Relaxed structures: P63/mmc Ti(10-11) on Fd-3m ZnRh2O4(111)

4 cells of Ti(10-11) on 2 of ZnRh2O4(111), with [1-210] along [1-10]; the film is strained by +2.6% and −1.5% in the plane and −0.8% along its normal. The learned potential PET-MAD placed the film on the substrate, for up to three pairs of terminations. DFT then relaxed up to 6 Å on each side of the interface, with the rest of the substrate held and the rest of the film rigid, and the same atoms of each slab alone.

The interface (O80Rh40Ti48Zn20), relaxed in r2SCAN+rVV10:
188
Lattice="-3.0072 5.2085 0 -9.0215 -5.2085 0 0 0 50.4" pbc="T T F"
Rh -3.06 5.176 6.844
Zn -8.978 -1.714 7.987
O -9.037 -3.63 8.104
O -10.666 -0.806 8.104
Zn -6.087 3.428 8.057
O -4.386 4.411 8.138
O -7.41 -0.807 8.228
O -4.621 -0.787 8.232
O -5.997 1.598 8.234
O -9.022 1.732 8.316
O -3.004 1.735 8.315
Rh -6.011 -1.728 9.305
Rh -10.523 0.867 9.31
Rh -7.507 0.865 9.307
Rh -4.516 0.862 9.315
Rh -1.513 0.866 9.327
Rh -3.011 3.463 9.323
O -6.012 -0.001 10.439
O -3.01 5.205 10.432
O -7.411 -2.695 10.499
O -4.623 -2.669 10.51
O -9.046 0.136 10.5
O -2.985 0.137 10.516
O -1.628 2.533 10.5
O -4.379 2.554 10.515
Zn -9.013 -1.734 11.179
Zn -6.02 3.466 11.177
Rh -9.018 1.737 11.77
Rh -3.01 1.734 11.781
Zn -6.014 0 12.393
Zn 0 0 12.393
O -7.402 -4.273 13.054
O -6.014 -1.87 13.054
O -9.021 -1.736 13.149
O -3.007 -1.736 13.149
O -7.634 0.935 13.054
O -4.395 0.935 13.054
O -1.62 0.935 13.054
O -3.007 3.338 13.054
Rh -7.518 -2.604 14.235
Rh -4.511 -2.604 14.235
Rh -9.021 0 14.235
Rh -3.007 0 14.235
Rh -4.511 2.604 14.235
Rh -1.504 2.604 14.235
O -6.014 -3.472 15.32
O -3.007 1.736 15.32
O -9.021 -3.338 15.415
O -10.409 -0.935 15.415
O -7.634 -0.935 15.415
O -4.395 -0.935 15.415
O -1.62 -0.935 15.415
O -6.014 1.87 15.415
Zn -6.014 0 16.076
Zn 0 0 16.076
Rh -9.021 -1.736 16.69
Rh -3.007 -1.736 16.69
Zn -6.014 -3.472 17.304
Zn -3.007 1.736 17.304
O -10.409 -2.537 17.965
O -7.634 -2.537 17.965
O -4.395 -2.537 17.965
O -9.021 -0.134 17.965
O -3.007 -0.134 17.965
O -4.627 2.671 17.965
O -6.014 0 18.059
O 0 0 18.059
Rh -9.021 -3.472 19.145
Rh -10.525 -0.868 19.145
Rh -7.518 -0.868 19.145
Rh -4.511 -0.868 19.145
Rh -1.504 -0.868 19.145
Rh -6.014 1.736 19.145
O -9.021 -1.736 20.231
O -3.007 -1.736 20.231
O -7.634 -4.407 20.325
O -6.014 -1.602 20.325
O -7.402 0.801 20.325
O -4.627 0.801 20.325
O -1.388 0.801 20.325
O -3.007 3.606 20.325
Zn -6.014 -3.472 20.987
Zn -3.007 1.736 20.987
Rh -6.014 0 21.6
Rh 0 0 21.6
Zn -9.021 -1.736 22.214
Zn -3.007 -1.736 22.214
O -9.021 -3.606 22.875
O -10.641 -0.801 22.875
O -7.402 -0.801 22.875
O -4.627 -0.801 22.875
O -1.388 -0.801 22.875
O -6.014 1.602 22.875
O -6.014 -3.472 22.97
O -3.007 1.736 22.97
Rh -7.518 -4.34 24.056
Rh -6.014 -1.736 24.056
Rh -7.518 0.868 24.056
Rh -4.511 0.868 24.056
Rh -1.504 0.868 24.056
Rh -3.007 3.472 24.056
O -6.014 0 25.141
O 0 0 25.141
O -7.402 -2.671 25.236
O -4.627 -2.671 25.236
O -9.021 0.134 25.236
O -3.007 0.134 25.236
O -4.395 2.537 25.236
O -1.62 2.537 25.236
Zn -9.01 -1.725 25.866
Zn -3.016 -1.728 25.88
Rh -5.976 -3.431 26.522
Rh -3.035 1.709 26.54
Zn -6.051 -0.021 27.017
Zn -8.994 -5.133 27.15
O -5.934 -1.809 27.742
O -2.981 3.367 27.724
O -8.804 -1.631 27.827
O -1.671 0.889 27.83
O -10.337 0.966 27.838
O -4.554 0.963 27.796
O -7.556 1.072 27.782
O -3.128 -1.558 27.905
Rh -4.585 2.87 28.793
Rh -7.391 -2.521 28.93
Rh -8.89 0.024 28.945
Rh -1.55 2.618 28.89
Rh -7.276 2.584 29.153
Rh -2.677 -0.123 29.265
Zn -5.676 0.592 29.526
O -8.953 -3.349 29.845
O -10.285 -0.946 29.996
O -7.183 -0.722 30.042
O -8.93 1.77 30.139
O -3.949 -1.264 30.73
Zn -11.203 0.405 30.9
O -2.184 0.811 31.064
O -4.782 1.13 31.235
O -4.369 3.505 31.521
Rh -9.735 -2.858 31.699
Ti -6.055 2.546 31.767
Ti -7.466 -1.156 31.918
Ti -8.752 1.49 32.031
Ti -3.204 2.147 32.009
Ti -4.723 -0.384 32.326
Ti -1.397 -0.143 32.509
Ti -10.073 -0.896 32.939
Ti -8.199 -3.624 33.374
Ti -6.784 0.706 34.156
Ti -5.39 -2.058 34.341
Ti -1.647 2.006 34.539
Ti -3.033 -0.492 34.751
Ti -4.5 2.139 34.785
Ti -3.146 4.591 34.756
Ti -9.426 0.736 35.02
Ti -8.157 -1.603 35.077
Ti -5.105 -0.003 36.605
Ti -6.613 2.603 36.636
Ti -8.839 -3.899 36.712
Ti -10.354 -1.308 36.776
Ti -6.394 -2.485 37.121
Ti -7.897 0.12 37.121
Ti -2.635 1.422 37.121
Ti -4.139 4.026 37.121
Ti -8.56 -2 38.906
Ti -3.298 -0.697 38.906
Ti -10.064 0.605 38.906
Ti -4.801 1.907 38.906
Ti -6.114 -0.583 39.332
Ti -0.851 0.72 39.332
Ti -7.618 2.022 39.332
Ti -2.355 3.324 39.332
Ti -6.793 -2.713 41.091
Ti -8.296 -0.109 41.091
Ti -3.034 1.193 41.091
Ti -4.537 3.798 41.091
Ti -9.579 -2.58 41.568
Ti -4.316 -1.278 41.568
Ti -11.082 0.024 41.568
Ti -5.82 1.326 41.568
Ti -6.598 -0.86 43.154
Ti -1.336 0.443 43.154
Ti -8.102 1.745 43.154
Ti -2.839 3.047 43.154
Ti -7.892 -3.345 43.592
Ti -9.396 -0.741 43.592
Ti -4.133 0.562 43.592
Ti -5.637 3.166 43.592

The strained slab of P63/mmc Ti(10-11) alone (Ti48), relaxed in r2SCAN+rVV10:
48
Lattice="-3.0072 5.2085 0 -9.0215 -5.2085 0 0 0 25.6" pbc="T T F"
Ti -7.143 -1.164 7.16
Ti -1.881 0.14 7.16
Ti -8.647 1.441 7.161
Ti -3.384 2.744 7.161
Ti -8.397 -3.583 7.604
Ti -9.901 -0.979 7.604
Ti -4.638 0.323 7.604
Ti -6.144 2.93 7.604
Ti -5.403 -1.888 9.259
Ti -6.906 0.717 9.26
Ti -1.644 2.02 9.26
Ti -3.148 4.623 9.259
Ti -8.198 -1.721 9.718
Ti -2.936 -0.419 9.718
Ti -9.701 0.881 9.718
Ti -4.439 2.185 9.718
Ti -8.857 -3.848 11.487
Ti -10.36 -1.245 11.488
Ti -5.098 0.057 11.488
Ti -6.601 2.662 11.488
Ti -6.411 -2.413 11.906
Ti -7.915 0.191 11.906
Ti -2.652 1.494 11.906
Ti -4.156 4.098 11.906
Ti -8.577 -1.928 13.691
Ti -3.315 -0.625 13.691
Ti -10.081 0.677 13.691
Ti -4.819 1.979 13.691
Ti -6.131 -0.511 14.117
Ti -0.869 0.791 14.117
Ti -7.635 2.094 14.117
Ti -2.372 3.396 14.117
Ti -6.81 -2.641 15.876
Ti -8.313 -0.037 15.876
Ti -3.051 1.265 15.876
Ti -4.555 3.87 15.876
Ti -9.596 -2.508 16.353
Ti -4.333 -1.206 16.353
Ti -11.099 0.096 16.353
Ti -5.837 1.398 16.353
Ti -6.615 -0.788 17.939
Ti -1.353 0.514 17.939
Ti -8.119 1.817 17.939
Ti -2.856 3.119 17.939
Ti -7.909 -3.273 18.377
Ti -9.413 -0.669 18.377
Ti -4.15 0.634 18.377
Ti -5.654 3.238 18.377
